Relaxed crystal structures

Fe2PtGa (F-43m), relaxed in r2SCAN:
{"group": "F-43m", "cell": {"a": 5.964}, "sites": [["Fe", "4a", 0, 0, 0], ["Fe", "4c", 0.25, 0.25, 0.25], ["Pt", "4b", 0.5, 0.5, 0.5], ["Ga", "4d", 0.75, 0.75, 0.75]]}

Fe4Pt3Ga (I4/mmm), relaxed in r2SCAN:
{"group": "I4/mmm", "cell": {"a": 5.34, "c": 7.697}, "sites": [["Ga", "2a", 0, 0, 0], ["Pt", "2b", 0, 0, 0.5], ["Pt", "4c", 0, 0.5, 0], ["Fe", "8f", 0.25, 0.25, 0.25]]}

Fe3Rh2Ga (Immm), relaxed in r2SCAN:
{"group": "Immm", "cell": {"a": 5.868, "b": 4.162, "c": 12.668}, "sites": [["Fe", "2a", 0, 0, 0], ["Fe", "2b", 0, 0.5, 0.5], ["Fe", "4f", 0.2411, 0.5, 0], ["Fe", "4j", 0.5, 0, 0.3393], ["Ga", "4i", 0, 0, 0.3373], ["Rh", "8m", 0.2475, 0, 0.1663]]}

Fe3Pt2Ga (Immm), relaxed in r2SCAN:
{"group": "Immm", "cell": {"a": 6.931, "b": 3.925, "c": 11.997}, "sites": [["Fe", "2a", 0, 0, 0], ["Fe", "2b", 0, 0.5, 0.5], ["Fe", "4f", 0.2408, 0.5, 0], ["Fe", "4j", 0.5, 0, 0.3426], ["Ga", "4i", 0, 0, 0.3342], ["Pt", "8m", 0.2556, 0, 0.1633]]}

Fe3RhPtGa (Imm2), relaxed in r2SCAN:
{"group": "Imm2", "cell": {"a": 4.232, "b": 12.823, "c": 5.847}, "sites": [["Fe", "2a", 0, 0, 0], ["Fe", "2a", 0, 0, 0.4904], ["Fe", "2b", 0, 0.5, 0.7423], ["Fe", "2b", 0, 0.5, 0.2522], ["Fe", "4d", 0, 0.3454, 0.4992], ["Ga", "4d", 0, 0.3393, -0.008], ["Rh", "4d", 0, 0.1682, 0.2427], ["Pt", "4d", 0, 0.1672, 0.7459]]}

Fe3Ir2Ga (Immm), relaxed in r2SCAN:
{"group": "Immm", "cell": {"a": 5.886, "b": 4.195, "c": 12.729}, "sites": [["Fe", "2a", 0, 0, 0], ["Fe", "2b", 0, 0.5, 0.5], ["Fe", "4f", 0.2401, 0.5, 0], ["Fe", "4j", 0.5, 0, 0.3397], ["Ga", "4i", 0, 0, 0.3379], ["Ir", "8m", 0.247, 0, 0.1655]]}

Fe3Rh2Ga (P-3m1), relaxed in r2SCAN:
{"group": "P-3m1", "cell": {"a": 4.134, "c": 5.242}, "sites": [["Ga", "1a", 0, 0, 0], ["Fe", "1b", 0, 0, 0.5], ["Rh", "2d", "1/3", "2/3", 0.1715], ["Fe", "2d", "1/3", "2/3", 0.6616]]}

Fe3Rh2Ga (P4/mmm), relaxed in r2SCAN:
{"group": "P4/mmm", "cell": {"a": 2.941, "c": 8.914}, "sites": [["Ga", "1a", 0, 0, 0], ["Rh", "2h", 0.5, 0.5, 0.1703], ["Fe", "2g", 0, 0, 0.3432], ["Fe", "1d", 0.5, 0.5, 0.5]]}
